Relaxed structures from a DFT study of Ag at the Σ5 (001) twist grain boundary in fcc Cu

They can include metastable forms and reference structures, such as a clean host or a free molecule. Learned potentials proposed many of the starting structures, and made any amorphous part.

A periodic cell (AgCu149), relaxed in r2SCAN with the first 20 atoms held:
150
Lattice="5.6536 5.6536 0 -5.6536 5.6536 0 -2.8221 -0.5261 27.4167" pbc="T T T"
Cu 0.778 2.521 0.184
Cu -0.217 4.824 0.183
Cu -3.695 6.005 0.18
Cu 1.959 6.004 0.18
Cu -1.391 6.999 0.187
Cu 4.263 6.999 0.187
Cu 0.778 8.175 0.184
Cu -0.217 10.479 0.183
Cu -1.39 2.632 25.441
Cu -3.695 3.625 25.447
Cu -5.87 4.803 25.442
Cu -0.216 4.804 25.442
Cu -4.876 7.107 25.445
Cu 0.778 7.106 25.445
Cu -1.39 8.286 25.441
Cu -3.695 9.279 25.447
Cu -2.543 0.307 25.665
Cu -2.543 5.96 25.665
Cu -5.37 3.142 27.379
Cu 0.284 3.142 27.379
Cu -0.889 3.12 1.916
Cu -4.231 4.232 1.917
Cu 1.423 4.231 1.917
Cu -2.004 5.347 1.916
Cu 3.65 5.347 1.915
Cu -3.116 7.657 1.918
Cu 2.538 7.658 1.918
Cu -0.889 8.774 1.915
Cu 0.269 0.849 1.98
Cu 0.269 6.502 1.98
Cu -1.45 1.417 3.716
Cu 0.818 2.557 3.716
Cu -2.573 3.678 3.727
Cu 3.08 3.678 3.726
Cu -0.313 4.801 3.716
Cu -3.696 5.939 3.718
Cu 1.957 5.938 3.717
Cu -1.45 7.07 3.716
Cu 0.818 8.21 3.716
Cu -0.314 10.455 3.715
Cu 0.237 0.853 5.495
Cu -0.89 3.115 5.507
Cu -4.285 4.248 5.504
Cu 1.369 4.248 5.508
Cu -2.019 5.376 5.508
Cu 3.633 5.375 5.507
Cu 0.238 6.506 5.496
Cu -3.155 7.639 5.504
Cu 2.5 7.637 5.503
Cu -0.893 8.768 5.505
Cu -1.47 1.418 7.287
Cu 0.791 2.553 7.29
Cu -2.601 3.682 7.287
Cu 3.051 3.683 7.294
Cu -0.338 4.815 7.3
Cu -3.737 5.945 7.283
Cu 1.919 5.946 7.288
Cu -1.472 7.076 7.287
Cu 0.789 8.208 7.284
Cu -0.341 10.466 7.295
Cu -0.918 3.106 9.076
Cu -4.308 4.246 9.077
Cu 1.346 4.253 9.086
Cu -2.065 5.381 9.067
Cu 3.596 5.385 9.079
Cu -5.439 6.511 9.074
Cu 0.212 6.53 9.073
Cu -3.181 7.638 9.071
Cu 2.473 7.647 9.065
Cu -0.918 8.77 9.082
Cu -6.02 4.828 10.831
Cu -0.392 4.837 10.794
Cu -1.514 1.426 10.881
Cu 0.786 2.518 10.873
Cu -2.638 3.653 10.875
Cu -3.747 5.946 10.883
Cu 1.899 6.006 10.872
Cu -1.514 7.087 10.876
Cu 0.783 8.213 10.895
Cu -2.641 9.319 10.869
Cu 1.237 4.342 12.495
Cu -0.874 3.135 12.601
Cu -4.343 4.303 12.638
Cu -2.031 5.286 12.63
Cu 3.566 5.323 12.629
Cu -0.908 8.835 12.607
Cu -5.544 6.486 12.661
Cu 0.112 6.549 12.667
Cu -3.156 1.995 12.848
Cu -3.173 7.547 12.781
Cu -5.923 4.769 14.587
Cu -0.315 4.861 14.565
Ag 2.16 3.702 14.664
Cu -1.354 2.55 14.819
Cu -3.562 3.666 14.781
Cu -2.587 5.969 14.813
Cu 3.207 6.069 14.839
Cu -4.776 7.069 14.82
Cu 0.984 7.086 14.813
Cu -1.274 8.031 14.779
Cu 0.342 8.771 16.542
Cu -0.775 0.855 16.585
Cu -3.044 2.016 16.622
Cu 0.327 3.155 16.554
Cu -1.916 4.27 16.555
Cu -4.225 5.352 16.554
Cu 1.468 5.394 16.57
Cu -0.775 6.468 16.565
Cu -3.045 7.625 16.61
Cu -1.856 9.911 16.575
Cu 2.033 3.692 18.342
Cu -2.49 0.293 18.355
Cu -1.355 2.57 18.36
Cu -3.632 3.694 18.361
Cu -5.88 4.812 18.369
Cu -0.229 4.816 18.363
Cu -2.501 5.938 18.353
Cu -4.76 7.084 18.353
Cu 0.892 7.082 18.358
Cu -1.353 8.203 18.352
Cu -3.072 1.994 20.13
Cu 0.326 3.125 20.147
Cu -1.939 4.255 20.139
Cu -4.203 5.387 20.141
Cu 1.454 5.383 20.135
Cu -6.463 6.519 20.136
Cu -0.811 6.515 20.137
Cu -3.072 7.648 20.127
Cu -1.939 9.905 20.134
Cu -5.333 3.122 20.152
Cu -2.519 0.299 21.909
Cu -1.395 2.559 21.919
Cu -3.64 3.691 21.922
Cu -5.911 4.83 21.921
Cu -0.255 4.829 21.922
Cu -2.519 5.954 21.91
Cu -4.777 7.077 21.921
Cu 0.876 7.074 21.92
Cu -1.396 8.212 21.92
Cu -3.639 9.345 21.921
Cu -3.087 1.971 23.715
Cu -5.356 3.127 23.652
Cu 0.298 3.127 23.653
Cu -1.975 4.283 23.714
Cu -4.201 5.399 23.718
Cu 1.453 5.398 23.718
Cu -6.513 6.511 23.712
Cu -0.859 6.51 23.712
Cu -3.087 7.625 23.716
Cu -1.976 9.937 23.714

A periodic cell (AgCu149), relaxed in r2SCAN with the first 20 atoms held:
150
Lattice="5.6536 5.6536 0 -5.6536 5.6536 0 -2.8221 -0.5261 27.4167" pbc="T T T"
Cu 0.778 2.521 0.184
Cu -0.217 4.824 0.183
Cu -3.695 6.005 0.18
Cu 1.959 6.004 0.18
Cu -1.391 6.999 0.187
Cu 4.263 6.999 0.187
Cu 0.778 8.175 0.184
Cu -0.217 10.479 0.183
Cu -1.39 2.632 25.441
Cu -3.695 3.625 25.447
Cu -5.87 4.803 25.442
Cu -0.216 4.804 25.442
Cu -4.876 7.107 25.445
Cu 0.778 7.106 25.445
Cu -1.39 8.286 25.441
Cu -3.695 9.279 25.447
Cu -2.543 0.307 25.665
Cu -2.543 5.96 25.665
Cu -5.37 3.142 27.379
Cu 0.284 3.142 27.379
Cu -0.875 3.119 1.916
Cu -4.216 4.229 1.914
Cu 1.437 4.229 1.914
Cu -1.989 5.345 1.915
Cu 3.663 5.345 1.914
Cu -3.102 7.656 1.917
Cu 2.552 7.655 1.916
Cu -0.875 8.771 1.916
Cu 0.283 0.847 1.978
Cu 0.283 6.5 1.978
Cu -1.423 1.414 3.713
Cu 0.846 2.554 3.715
Cu -2.545 3.675 3.725
Cu 3.107 3.675 3.724
Cu -0.285 4.797 3.715
Cu -3.668 5.935 3.714
Cu 1.984 5.934 3.715
Cu -1.422 7.066 3.714
Cu 0.846 8.205 3.713
Cu -0.285 10.45 3.709
Cu 0.279 0.846 5.488
Cu -0.848 3.109 5.506
Cu -4.245 4.243 5.499
Cu 1.41 4.245 5.506
Cu -1.979 5.368 5.506
Cu 3.676 5.37 5.499
Cu 0.278 6.501 5.496
Cu -3.113 7.633 5.498
Cu 2.54 7.633 5.498
Cu -0.85 8.764 5.499
Cu -1.412 1.403 7.279
Cu 0.851 2.54 7.281
Cu -2.551 3.668 7.283
Cu -0.285 4.808 7.305
Cu -3.688 5.934 7.279
Cu 1.978 5.946 7.281
Cu -1.423 7.07 7.281
Cu 0.84 8.207 7.279
Cu -2.538 9.333 7.281
Cu -0.285 10.461 7.298
Cu -0.853 3.062 9.049
Cu 1.456 4.241 9.049
Cu -2.031 5.374 9.048
Cu 0.28 6.551 9.05
Cu -4.249 4.219 9.086
Cu 3.674 5.396 9.087
Cu -5.352 6.499 9.088
Cu -3.113 7.634 9.075
Cu 2.54 7.634 9.075
Cu -0.874 8.768 9.087
Cu -5.942 4.808 10.828
Cu -1.384 1.445 10.907
Cu 0.935 2.488 10.924
Cu -2.608 3.586 10.923
Ag -0.29 4.808 10.869
Cu -3.65 5.904 10.906
Cu 2.033 6.029 10.925
Cu -1.509 7.129 10.927
Cu 0.81 8.171 10.904
Cu -2.577 9.365 10.904
Cu -4.314 4.238 12.644
Cu 3.735 5.377 12.649
Cu -5.371 6.437 12.647
Cu -0.856 8.834 12.647
Cu -0.699 3.059 12.735
Cu 1.46 4.393 12.731
Cu -2.04 5.219 12.738
Cu 0.129 6.558 12.735
Cu -3.112 1.986 12.9
Cu -3.114 7.64 12.9
Cu -5.94 4.822 14.603
Cu -0.285 4.821 14.62
Cu -3.606 3.704 14.819
Cu 3.039 5.949 14.822
Cu -4.817 7.158 14.817
Cu -1.41 8.148 14.824
Cu -1.47 2.498 14.859
Cu 2.045 3.644 14.856
Cu -2.611 6.009 14.857
Cu 0.897 7.155 14.854
Cu -0.848 0.837 16.563
Cu -3.113 1.999 16.632
Cu 0.263 3.149 16.568
Cu -1.961 4.279 16.569
Cu -4.274 5.39 16.561
Cu 1.392 5.373 16.567
Cu -0.83 6.502 16.569
Cu -3.113 7.652 16.631
Cu 0.28 8.815 16.563
Cu -1.949 9.916 16.564
Cu -1.409 2.565 18.359
Cu -3.678 3.705 18.36
Cu 1.976 3.7 18.359
Cu -5.936 4.825 18.37
Cu -0.283 4.825 18.369
Cu 3.109 5.945 18.358
Cu -2.546 5.951 18.358
Cu -4.819 7.087 18.36
Cu 0.84 7.087 18.36
Cu -1.403 8.219 18.359
Cu -0.851 0.869 20.142
Cu -3.112 1.998 20.131
Cu -1.978 4.259 20.141
Cu -4.241 5.392 20.142
Cu 1.413 5.39 20.141
Cu -0.85 6.523 20.141
Cu -3.112 7.652 20.131
Cu -1.978 9.912 20.141
Cu -5.37 3.13 20.151
Cu 0.283 3.129 20.151
Cu -2.546 0.303 21.913
Cu -1.423 2.563 21.923
Cu -3.666 3.694 21.923
Cu -5.937 4.833 21.925
Cu -0.283 4.833 21.924
Cu -2.546 5.957 21.912
Cu -4.805 7.08 21.923
Cu 0.849 7.08 21.923
Cu -1.423 8.216 21.923
Cu -3.666 9.348 21.922
Cu -3.101 1.974 23.717
Cu -5.37 3.129 23.654
Cu 0.284 3.129 23.654
Cu -1.989 4.285 23.716
Cu -4.215 5.4 23.718
Cu 1.439 5.4 23.717
Cu -6.527 6.512 23.715
Cu -0.874 6.512 23.715
Cu -3.101 7.627 23.716
Cu -1.99 9.939 23.716

A slab (AgCu149), relaxed in r2SCAN with the first 20 atoms held:
150
Lattice="5.6536 5.6536 0 -5.6536 5.6536 0 0 0 38.16" pbc="T T F"
Cu 0.785 1.468 17.111
Cu -1.386 2.646 17.111
Cu 1.963 3.638 17.111
Cu -0.207 4.817 17.111
Cu 0.785 7.121 17.111
Cu -1.386 8.3 17.111
Cu 1.963 9.292 17.111
Cu -0.207 10.47 17.111
Cu -2.538 5.969 17.332
Cu 3.116 5.969 17.332
Cu 0.289 3.142 19.046
Cu 0.289 8.796 19.046
Cu -3.035 4.294 19.266
Cu 2.619 4.294 19.266
Cu -0.863 5.473 19.266
Cu 4.791 5.473 19.266
Cu -4.213 6.466 19.266
Cu 1.441 6.465 19.266
Cu -2.042 7.644 19.266
Cu 3.612 7.644 19.266
Cu 0.855 1.446 6.488
Cu -1.407 2.576 6.488
Cu -3.669 3.708 6.488
Cu 1.985 3.708 6.488
Cu -0.277 4.838 6.488
Cu -2.538 5.969 6.488
Cu 3.116 5.969 6.488
Cu 0.855 7.099 6.488
Cu -1.407 8.23 6.488
Cu -0.277 10.492 6.488
Cu -0.842 0.881 8.219
Cu 0.289 3.142 8.219
Cu -1.972 4.272 8.219
Cu 3.681 4.272 8.219
Cu -4.234 5.403 8.219
Cu 1.419 5.403 8.219
Cu -0.842 6.535 8.219
Cu -3.104 7.665 8.219
Cu 2.55 7.665 8.219
Cu 0.289 8.796 8.219
Cu 0.853 1.447 10.013
Cu -1.407 2.578 10.013
Cu -3.669 3.707 10.013
Cu 1.984 3.707 10.013
Cu -0.276 4.838 10.013
Cu -2.538 5.969 10.011
Cu 3.116 5.969 10.011
Cu 0.853 7.1 10.013
Cu -1.407 8.231 10.013
Cu -0.276 10.491 10.013
Cu -0.842 0.882 11.796
Cu 0.289 3.142 11.806
Cu -1.971 4.273 11.796
Cu 3.683 4.273 11.796
Cu -4.234 5.402 11.796
Cu 1.42 5.402 11.796
Cu -0.842 6.536 11.796
Cu -3.105 7.665 11.796
Cu 2.549 7.665 11.796
Cu 0.289 8.796 11.806
Cu 0.854 1.438 13.582
Cu -1.415 2.576 13.582
Cu -3.661 3.708 13.582
Cu 1.993 3.708 13.582
Cu -0.277 4.846 13.582
Cu -2.538 5.969 13.572
Cu 3.116 5.969 13.572
Cu 0.854 7.092 13.582
Cu -1.415 8.23 13.582
Cu -0.277 10.5 13.582
Cu 0.289 3.142 15.318
Cu 0.289 8.796 15.317
Cu -0.867 0.871 15.381
Cu -1.982 4.298 15.381
Cu 3.671 4.298 15.381
Cu -4.209 5.413 15.381
Cu 1.445 5.413 15.38
Cu -0.867 6.525 15.381
Cu -3.094 7.64 15.381
Cu 2.56 7.64 15.381
Cu -0.267 1.471 21.001
Cu 1.96 2.587 21.002
Cu -1.383 3.698 21.002
Cu -4.809 4.813 21.001
Cu 0.844 4.814 21.002
Cu -0.267 7.125 21.001
Cu 1.96 8.24 21.002
Cu -1.383 9.352 21.002
Cu -2.538 5.969 21.065
Cu 3.116 5.969 21.065
Cu -1.972 2.019 22.804
Cu 0.289 3.143 22.813
Cu -3.104 4.266 22.804
Cu 2.549 4.265 22.805
Cu -0.834 5.404 22.805
Cu 4.82 5.403 22.803
Cu -4.242 6.536 22.803
Cu 1.411 6.535 22.804
Cu -1.972 7.673 22.805
Cu 0.289 8.796 22.814
Cu -0.278 1.446 24.594
Cu 1.985 2.576 24.595
Cu -1.408 3.709 24.595
Cu -4.797 4.839 24.595
Cu 0.855 4.838 24.597
Cu -2.538 5.97 24.586
Cu 3.116 5.969 24.585
Cu -0.278 7.1 24.597
Cu 1.985 8.229 24.596
Cu -1.407 9.363 24.596
Cu -1.972 2.01 26.382
Cu 0.288 3.14 26.383
Cu -3.102 4.274 26.384
Cu 2.552 4.274 26.384
Cu -0.845 5.403 26.383
Cu 4.812 5.408 26.381
Cu -4.235 6.535 26.382
Cu 1.423 6.532 26.383
Cu -1.976 7.667 26.383
Cu 0.291 8.799 26.384
Cu -0.277 1.446 28.186
Cu 1.979 2.576 28.178
Cu -1.406 3.702 28.178
Cu -4.8 4.845 28.177
Cu 0.851 4.835 28.172
Cu -2.542 5.973 28.173
Cu 3.122 5.971 28.179
Cu -0.277 7.1 28.165
Cu 1.989 8.227 28.172
Cu -1.404 9.366 28.172
Cu -1.972 2.002 29.99
Cu 0.279 3.143 29.99
Cu -3.104 4.273 29.958
Cu 2.55 4.273 29.958
Cu -0.852 5.413 29.962
Cu 4.823 5.404 29.991
Cu -4.234 6.546 29.99
Cu 1.411 6.525 29.963
Cu -1.963 7.676 29.963
Cu 0.299 8.787 29.962
Cu 2.058 2.638 31.717
Cu -1.468 3.781 31.718
Cu -4.739 4.766 31.718
Cu 0.813 4.828 31.709
Cu 3.043 5.909 31.717
Cu -2.549 6.01 31.708
Cu -0.276 7.1 31.706
Cu 1.996 8.191 31.709
Cu -1.366 9.372 31.709
Ag -0.276 1.447 32.026

A slab (AgCu150), relaxed in r2SCAN with the first 20 atoms held:
151
Lattice="5.6536 5.6536 0 -5.6536 5.6536 0 0 0 38.16" pbc="T T F"
Cu 0.785 1.468 17.111
Cu -1.386 2.646 17.111
Cu 1.963 3.638 17.111
Cu -0.207 4.817 17.111
Cu 0.785 7.121 17.111
Cu -1.386 8.3 17.111
Cu 1.963 9.292 17.111
Cu -0.207 10.47 17.111
Cu -2.538 5.969 17.332
Cu 3.116 5.969 17.332
Cu 0.289 3.142 19.046
Cu 0.289 8.796 19.046
Cu -3.035 4.294 19.266
Cu 2.619 4.294 19.266
Cu -0.863 5.473 19.266
Cu 4.791 5.473 19.266
Cu -4.213 6.466 19.266
Cu 1.441 6.465 19.266
Cu -2.042 7.644 19.266
Cu 3.612 7.644 19.266
Cu 0.855 1.446 6.487
Cu -1.407 2.577 6.487
Cu -3.668 3.708 6.487
Cu 1.985 3.708 6.487
Cu -0.277 4.839 6.487
Cu -2.538 5.969 6.487
Cu 3.116 5.969 6.488
Cu 0.854 7.1 6.488
Cu -1.407 8.23 6.487
Cu -0.277 10.492 6.487
Cu -0.841 0.881 8.218
Cu 0.289 3.142 8.218
Cu -1.972 4.273 8.218
Cu 3.681 4.272 8.218
Cu -4.234 5.404 8.218
Cu 1.419 5.403 8.218
Cu -0.842 6.535 8.218
Cu -3.104 7.666 8.218
Cu 2.55 7.666 8.218
Cu 0.289 8.796 8.218
Cu 0.853 1.447 10.012
Cu -1.407 2.578 10.012
Cu -3.669 3.707 10.012
Cu 1.984 3.707 10.012
Cu -0.276 4.838 10.012
Cu -2.538 5.969 10.01
Cu 3.116 5.969 10.01
Cu 0.853 7.101 10.012
Cu -1.406 8.232 10.012
Cu -0.276 10.491 10.012
Cu -0.842 0.882 11.796
Cu 0.289 3.142 11.806
Cu -1.971 4.273 11.796
Cu 3.683 4.273 11.796
Cu -4.234 5.402 11.796
Cu 1.42 5.402 11.796
Cu -0.842 6.536 11.795
Cu -3.105 7.665 11.796
Cu 2.549 7.665 11.796
Cu 0.289 8.796 11.806
Cu 0.855 1.438 13.582
Cu -1.415 2.577 13.582
Cu -3.66 3.708 13.583
Cu 1.993 3.708 13.582
Cu -0.277 4.846 13.582
Cu -2.538 5.969 13.572
Cu 3.116 5.969 13.572
Cu 0.854 7.092 13.582
Cu -1.415 8.23 13.582
Cu -0.277 10.5 13.582
Cu 0.289 3.142 15.317
Cu 0.289 8.796 15.317
Cu -0.867 0.871 15.38
Cu -1.982 4.298 15.381
Cu 3.671 4.298 15.38
Cu -4.209 5.413 15.38
Cu 1.445 5.413 15.381
Cu -0.867 6.525 15.381
Cu -3.094 7.64 15.38
Cu 2.56 7.64 15.38
Cu -0.268 1.472 21.002
Cu 1.96 2.587 21.001
Cu -1.383 3.7 21.002
Cu -4.809 4.814 21.002
Cu 0.843 4.814 21.002
Cu -0.268 7.124 21.002
Cu 1.96 8.24 21.001
Cu -1.383 9.351 21.003
Cu -2.537 5.969 21.065
Cu 3.115 5.969 21.065
Cu -1.974 2.021 22.804
Cu 0.289 3.143 22.815
Cu -3.105 4.265 22.805
Cu 2.548 4.265 22.804
Cu -0.835 5.403 22.811
Cu 4.819 5.404 22.803
Cu -4.242 6.537 22.804
Cu 1.41 6.536 22.805
Cu -1.973 7.673 22.806
Cu 0.289 8.796 22.814
Cu -0.279 1.445 24.595
Cu 1.984 2.576 24.601
Cu -1.409 3.707 24.598
Cu -4.801 4.839 24.595
Cu 0.857 4.838 24.598
Cu -2.542 5.97 24.588
Cu 3.116 5.97 24.584
Cu -0.278 7.103 24.598
Cu 1.983 8.23 24.601
Cu -1.409 9.365 24.595
Cu -1.974 2.01 26.385
Cu 0.286 3.144 26.385
Cu -3.103 4.276 26.383
Cu 2.552 4.276 26.385
Cu -0.844 5.406 26.376
Cu 4.809 5.406 26.387
Cu -4.237 6.533 26.385
Cu 1.419 6.533 26.383
Cu -1.974 7.665 26.383
Cu 0.286 8.799 26.387
Cu -0.279 1.451 28.177
Cu 1.983 2.578 28.17
Cu -1.414 3.713 28.174
Cu -4.797 4.84 28.177
Cu 0.848 4.836 28.174
Cu -2.536 5.974 28.176
Cu 3.109 5.97 28.178
Cu -0.274 7.096 28.174
Cu 1.983 8.231 28.17
Cu -1.409 9.359 28.177
Cu -1.977 2.012 29.97
Cu 0.281 3.136 29.977
Cu -3.114 4.28 29.978
Cu 2.548 4.272 29.97
Cu -0.844 5.404 29.971
Cu 4.81 5.404 29.957
Cu -4.237 6.538 29.97
Cu 1.424 6.53 29.978
Cu -1.968 7.674 29.978
Cu 0.289 8.798 29.97
Cu -0.276 1.475 31.734
Cu 1.983 2.578 31.711
Cu -1.421 3.718 31.71
Cu -4.774 4.837 31.735
Cu 0.842 4.828 31.71
Cu -2.531 5.982 31.709
Cu 3.084 5.973 31.734
Cu -0.267 7.092 31.71
Cu 1.982 8.232 31.711
Cu -1.412 9.335 31.734
Ag 4.809 5.406 33.568
